Relaxed surfaces of CuNi3Pt8 (C2/m)

Miller indices refer to the conventional cell with roughly a = 7.7 Å, b = 7.7 Å, c = 5.9 Å, beta = 109.2°. A slab's termination, or an adsorbate's site, needn't be the most stable one. Unless it was free, the lattice is the bulk crystal's, which may come from another functional.

A (11-1) slab (2 Cu, 6 Ni and 16 Pt atoms, net moment 10.9 μB), relaxed in r2SCAN with the first 12 atoms held:
24
Lattice="5.4733 0 0 -1.3798 6.9258 0 0 0 20.9736" pbc="T T F"
Cu 0.004 0.028 5.892
Pt -0.001 4.7 5.898
Pt 2.727 4.692 5.904
Ni 2.732 0.03 5.952
Pt 1.368 2.241 5.995
Pt 4.098 2.23 5.996
Ni -0.004 1.62 8.141
Ni 2.733 1.62 8.141
Pt -0.009 6.304 8.094
Pt 2.721 6.326 8.08
Pt 1.366 3.839 8.202
Pt 4.096 3.861 8.188
Pt 1.366 0.963 10.231
Pt 4.097 0.981 10.232
Cu -0.007 3.191 10.346
Ni 2.739 3.196 10.352
Pt 1.366 5.404 10.409
Pt 4.095 5.429 10.384
Pt 1.37 2.522 12.494
Pt 4.093 2.569 12.486
Ni 0.036 4.761 12.512
Ni 2.689 4.761 12.524
Pt -0.002 0.105 12.556
Pt 2.738 0.094 12.567

A (11-1) slab with F added as an adsorbate (4 Cu, 1 F, 12 Ni and 32 Pt atoms, net moment 21.3 μB), relaxed in r2SCAN with the first 24 atoms held:
49
Lattice="4.0935 6.9258 0 -6.8531 6.9258 0 0 0 20.9736" pbc="T T F"
Cu 0.004 0.028 5.892
Pt -2.746 4.692 5.904
Pt -0.001 4.7 5.898
Pt 2.727 4.692 5.904
Cu -1.376 6.953 5.892
Pt -1.381 11.626 5.898
Pt -1.376 2.23 5.996
Ni -4.121 6.956 5.952
Ni 1.352 6.956 5.952
Pt -5.485 9.167 5.995
Pt -2.755 9.156 5.996
Pt -0.012 9.167 5.995
Ni -0.004 1.62 8.141
Pt -5.482 6.304 8.094
Pt -2.752 6.326 8.08
Pt -0.009 6.304 8.094
Pt 2.721 6.326 8.08
Ni -4.12 8.545 8.141
Ni -1.383 8.545 8.141
Ni 1.353 8.545 8.141
Pt 1.366 3.839 8.202
Pt -1.378 3.861 8.188
Pt -2.757 10.787 8.188
Pt -0.014 10.765 8.202
Pt -5.483 7.896 10.219
Pt -2.756 7.91 10.224
Pt -0.016 7.887 10.222
Pt 2.713 7.909 10.221
Ni -2.739 3.2 10.346
Cu -0.011 3.196 10.337
Ni -4.114 10.132 10.339
Cu -1.384 10.123 10.342
Pt -4.118 5.398 10.425
Pt -1.38 5.426 10.379
Pt 1.378 5.395 10.434
Pt -2.756 12.343 10.422
Pt -2.758 9.386 12.442
Pt -0.011 0.224 12.518
Pt -1.387 2.605 12.481
Pt 1.367 2.55 12.475
Ni -2.797 4.76 12.535
Ni 0.039 4.776 12.521
Pt -0.002 9.439 12.48
Ni 2.723 4.8 12.578
Pt -4.132 7.012 12.564
Pt -1.379 6.999 12.555
Pt 1.353 7.044 12.563
Ni -1.369 11.7 12.57
F -2.751 11.448 13.973
